Relaxed point defects in LuBi3O6 (R-3)

Each is one defect in a periodic cell, named by the atoms that it adds and removes. Nearby atoms may have rearranged, and its site needn't be the most stable one. Unless it was free, the lattice is the bulk crystal's, which may come from another functional.

Sr in place of one Lu atom (Bi18Lu5O36Sr, charge -1), loosely relaxed in r2SCAN:
60
Lattice="5.1682 -8.9515 0 -5.1682 -8.9515 0 0 0 -10.9509" pbc="T T T"
O -1.254 -13.29 -10.367
O -0.338 -10.133 -10.372
O 1.89 -12.428 -10.286
Bi 1.678 -4.032 -9.569
Bi 0.831 -8.408 -9.543
Bi -2.463 -5.462 -9.451
O -4.022 -7.539 -9.288
O 3.389 -8.648 -9.207
Lu 0.04 -11.939 -9.136
O 0.657 -1.561 -9.148
O -0.969 -7.361 -8.702
Bi -0.929 -15.641 -8.647
Bi 3.711 -10.842 -8.65
Bi -2.797 -9.225 -8.619
O 1.84 -6 -8.583
O -0.674 -4.331 -8.632
O -1.832 -11.765 -7.962
O 1.149 -10.398 -7.983
O 0.781 -13.659 -7.932
Lu 0.027 -5.958 -7.307
O -0.691 -16.074 -6.591
O 3.895 -10.404 -6.592
O -3.29 -9.187 -6.568
O 0.763 -7.581 -5.965
O -1.787 -5.868 -5.967
Bi 0.933 -14.169 -5.88
Bi -2.379 -11.629 -5.933
Bi 1.488 -9.982 -5.926
O 1.004 -4.608 -5.811
Lu 5.122 -8.947 -5.465
O -0.655 -10.396 -5.249
O -1.05 -13.216 -5.111
O 1.718 -12.177 -5.126
Bi -1.659 -7.879 -5.051
Bi 2.461 -6.426 -5.107
Bi -0.851 -3.601 -5.052
O 3.261 -8.467 -4.344
O -3.864 -7.572 -4.326
O 0.283 -1.815 -4.249
Lu 0.059 -11.868 -3.662
O -1.345 -7.365 -2.954
O 1.746 -6.568 -3.032
O -0.629 -4.218 -2.994
O 0.922 -10.164 -2.606
O 0.613 -13.526 -2.334
Bi 2.589 -8.438 -2.286
Bi -3.662 -7.083 -2.264
O -1.589 -11.62 -2.234
Bi 0.89 -2.397 -2.233
Lu -0.008 -5.98 -1.805
O -3.527 -9.234 -1.707
O -0.714 -16.142 -1.604
Bi -1.502 -13.813 -1.492
Bi -0.89 -9.534 -1.482
Bi 2.608 -12.445 -1.389
O -0.94 -1.917 -1.126
O 0.648 -7.797 -0.716
O 1.309 -4.609 -0.695
O -1.801 -5.424 -0.626
Sr 5.095 -8.936 -0.007

Sr in place of one Lu atom (Bi18Lu5O36Sr, charge +1), loosely relaxed in r2SCAN:
60
Lattice="5.1682 -8.9515 0 -5.1682 -8.9515 0 0 0 -10.9509" pbc="T T T"
O -1.08 -13.483 -10.269
O 1.953 -12.061 -10.295
O -0.795 -10.138 -10.323
O -4.175 -7.323 -9.714
Bi 0.936 -8.203 -9.56
Bi -2.502 -5.672 -9.574
O 0.786 -1.587 -9.589
O 3.504 -8.705 -9.509
Bi 1.463 -4.008 -9.498
Lu 0.044 -11.894 -9.191
O -1.074 -7.285 -8.9
Bi -0.83 -15.459 -8.76
Bi -2.595 -9.461 -8.766
O -0.614 -4.318 -8.783
Bi 3.535 -10.862 -8.743
O 1.599 -6.212 -8.741
O -1.752 -11.385 -8.015
O 1.341 -10.508 -8
O 0.583 -13.672 -7.904
Lu -0.136 -5.955 -7.359
O -0.325 -15.898 -6.678
O -3.056 -9.456 -6.562
O 3.755 -10.592 -6.546
O -2.115 -5.924 -6.267
Bi 0.908 -14.322 -5.901
Bi -2.412 -11.45 -5.925
Bi 1.614 -10.194 -5.884
O 0.477 -7.553 -5.912
O 0.861 -4.672 -5.879
Sr -5.153 -8.931 -5.353
O 1.616 -12.389 -5.142
Bi -1.633 -7.868 -5.087
Bi 2.319 -6.478 -5.066
O -0.747 -10.456 -4.966
Bi -0.726 -3.552 -4.964
O -0.848 -13.64 -4.895
O 2.961 -8.554 -4.378
O -3.834 -6.883 -4.416
O 0.754 -2.073 -4.274
Lu -0.011 -12.026 -3.587
O -1.373 -7.233 -2.996
O 1.762 -6.448 -3.01
O -0.428 -4.123 -2.866
O 1.193 -10.656 -2.347
Bi 2.581 -8.498 -2.213
O 0.645 -13.541 -2.052
O -1.661 -11.727 -2.139
Bi -3.485 -6.829 -2.149
Bi 0.899 -2.501 -2.082
Lu -0.01 -5.985 -1.764
O -0.753 -16.305 -1.42
Bi -1.447 -13.953 -1.353
Bi 2.514 -12.158 -1.395
Bi -1.069 -9.649 -1.434
O 4.174 -10.397 -1.343
O -3.276 -9.059 -1.3
O 0.717 -7.763 -0.68
O -1.969 -5.753 -0.69
O 1.145 -4.464 -0.594
Lu -5.134 -8.91 -0.025

Sr in place of one Lu atom (Bi18Lu5O36Sr, charge +3), loosely relaxed in r2SCAN:
60
Lattice="5.1682 -8.9515 0 -5.1682 -8.9515 0 0 0 -10.9509" pbc="T T T"
Sr 0.072 -17.736 -10.946
O -0.603 -10.198 -10.454
O -1.215 -13.878 -10.18
O 1.779 -12.639 -10.175
Bi 0.741 -8.561 -9.601
Bi -2.424 -5.581 -9.502
Bi 1.613 -4.1 -9.549
O 0.921 -15.997 -9.43
O 0.653 -1.578 -9.291
Lu -0.067 -12.007 -9.167
O 3.501 -8.468 -9.184
Bi 3.753 -10.789 -8.663
O -0.488 -4.343 -8.709
Bi -0.958 -15.47 -8.599
Bi -2.738 -9.481 -8.607
O -0.809 -7.469 -8.62
O 2.096 -5.945 -8.357
O -1.962 -11.468 -8.066
O 1.097 -10.486 -8.089
O 0.123 -13.719 -7.806
Lu 0.091 -5.975 -7.251
O -0.604 -16.063 -6.599
O 3.924 -10.494 -6.614
O -3.31 -9.465 -6.57
Bi 1.474 -10.036 -5.987
Bi -2.505 -11.558 -5.872
O -1.64 -5.744 -5.859
Bi 0.759 -14.25 -5.793
O 0.654 -7.553 -5.786
O 1.01 -4.572 -5.768
Lu 5.143 -8.99 -5.454
O 1.624 -12.11 -5.152
O -0.69 -10.35 -5.195
Bi -1.531 -7.957 -5.136
Bi -0.933 -3.709 -5.063
Bi 2.449 -6.377 -5.017
O -1.048 -13.379 -4.83
O -3.891 -7.555 -4.353
O 0.699 -1.854 -4.353
O 3.248 -8.58 -4.343
Lu 0.02 -11.851 -3.636
O -1.161 -7.694 -2.988
O 1.951 -6.319 -2.91
O -0.591 -4.135 -2.885
O 0.868 -10.161 -2.417
O 0.855 -13.393 -2.273
O -1.682 -11.325 -2.272
Bi 2.726 -8.636 -2.315
Bi -3.587 -6.935 -2.349
Bi 0.8 -2.364 -2.326
Lu 0.01 -6.028 -1.86
O 4.216 -10.199 -1.758
O -0.634 -16.052 -1.679
Bi -1.599 -14.07 -1.453
Bi -0.982 -9.476 -1.535
O -3.052 -8.968 -1.367
Bi 2.506 -12.471 -1.283
O 0.134 -7.888 -0.681
O -1.85 -5.493 -0.653
O 1.437 -5.03 -0.564

Sr in place of one Lu atom (Bi18Lu5O36Sr, atomic moments summing to 0.9 μB), loosely relaxed in r2SCAN:
60
Lattice="5.1682 -8.9515 0 -5.1682 -8.9515 0 0 0 -10.9509" pbc="T T T"
O -1.248 -13.286 -10.376
O -0.331 -10.138 -10.38
O 1.898 -12.419 -10.311
Bi 1.754 -4.038 -9.558
Bi 0.822 -8.42 -9.53
Bi -2.465 -5.43 -9.448
O -4.05 -7.556 -9.27
O 3.391 -8.641 -9.151
O 0.655 -1.57 -9.164
Lu 0.063 -11.937 -9.138
O -0.973 -7.391 -8.683
Bi -0.947 -15.657 -8.616
Bi 3.736 -10.875 -8.627
Bi -2.798 -9.187 -8.621
O 1.842 -5.97 -8.575
O -0.727 -4.325 -8.586
O -1.87 -11.931 -8.011
O 1.08 -10.342 -7.991
O 0.91 -13.602 -7.93
Lu 0.021 -5.963 -7.3
O -0.715 -16.09 -6.567
O 3.944 -10.458 -6.571
O -3.268 -9.142 -6.564
Bi -2.404 -11.696 -5.97
O 0.788 -7.601 -5.988
Bi 0.984 -14.161 -5.884
Bi 1.461 -9.952 -5.933
O -1.789 -5.885 -5.949
O 1.008 -4.589 -5.832
Lu 5.129 -8.954 -5.465
O -0.66 -10.413 -5.296
O -1.057 -13.218 -5.104
O 1.711 -12.191 -5.086
Bi -1.684 -7.907 -5.07
Bi 2.487 -6.456 -5.122
Bi -0.842 -3.586 -5.06
O 3.27 -8.484 -4.331
O -3.858 -7.576 -4.32
O 0.348 -1.826 -4.253
Lu 0.028 -11.846 -3.686
O 1.751 -6.595 -3.048
O -0.566 -4.186 -2.979
O -1.385 -7.371 -2.924
O 0.871 -10.094 -2.663
O 0.59 -13.457 -2.26
Bi 2.541 -8.47 -2.293
Bi -3.622 -7.079 -2.271
O -1.63 -11.661 -2.226
Bi 0.863 -2.378 -2.234
Lu 0.008 -5.994 -1.84
O -3.581 -9.176 -1.701
O -0.811 -16.01 -1.5
Bi -1.486 -13.818 -1.468
Bi -0.9 -9.522 -1.47
Bi 2.61 -12.449 -1.41
O -1.009 -1.869 -1.195
O 0.574 -7.846 -0.754
O 1.51 -4.744 -0.761
O -1.72 -5.352 -0.631
Sr 5.039 -8.919 0.001

Sr in place of one Lu atom (Bi18Lu5O36Sr, charge +2, atomic moments summing to 0.9 μB), loosely relaxed in r2SCAN:
60
Lattice="5.1682 -8.9515 0 -5.1682 -8.9515 0 0 0 -10.9509" pbc="T T T"
Sr 0.047 -17.792 -10.942
O -0.575 -10.178 -10.439
O -1.223 -13.648 -10.268
O 1.759 -12.609 -10.229
Bi 0.742 -8.518 -9.551
Bi -2.479 -5.558 -9.479
Bi 1.605 -4.128 -9.544
O -4.113 -7.233 -9.407
O 0.629 -1.594 -9.26
Lu -0.067 -12.007 -9.161
O 3.472 -8.649 -9.192
O -0.523 -4.397 -8.718
Bi -0.909 -15.552 -8.604
Bi 3.718 -10.802 -8.641
Bi -2.751 -9.455 -8.617
O -0.886 -7.512 -8.559
O 1.94 -6.012 -8.453
O 1.082 -10.432 -8.074
O -1.954 -11.513 -8.039
O 0.394 -13.737 -7.873
Lu 0.044 -5.979 -7.264
O -0.538 -16.045 -6.551
O 3.892 -10.422 -6.586
O -3.302 -9.418 -6.574
Bi 1.503 -10.002 -5.978
Bi -2.489 -11.562 -5.882
Bi 0.804 -14.248 -5.813
O 0.647 -7.542 -5.778
O -1.672 -5.729 -5.825
O 1.003 -4.583 -5.782
Lu 5.156 -8.969 -5.435
O -0.702 -10.329 -5.175
O 1.662 -12.068 -5.135
Bi -1.54 -7.966 -5.116
Bi -0.924 -3.698 -5.059
Bi 2.429 -6.37 -5.034
O -1.046 -13.308 -4.925
O 3.255 -8.554 -4.329
O -3.884 -7.546 -4.311
O 0.697 -1.839 -4.34
Lu 0.033 -11.845 -3.661
O -1.17 -7.709 -2.966
O 1.89 -6.366 -2.955
O -0.585 -4.144 -2.907
O 0.867 -10.143 -2.437
O 0.869 -13.416 -2.32
Bi 2.719 -8.587 -2.305
Bi -3.617 -6.943 -2.304
Bi 0.81 -2.346 -2.32
O -1.633 -11.391 -2.214
Lu -0.004 -6.031 -1.86
O 4.211 -10.201 -1.783
O -0.642 -16.033 -1.623
Bi -0.969 -9.492 -1.514
Bi -1.601 -13.969 -1.439
O -3.078 -9.057 -1.408
Bi 2.511 -12.475 -1.309
O 0.13 -7.879 -0.665
O -1.862 -5.482 -0.659
O 1.442 -5.009 -0.603
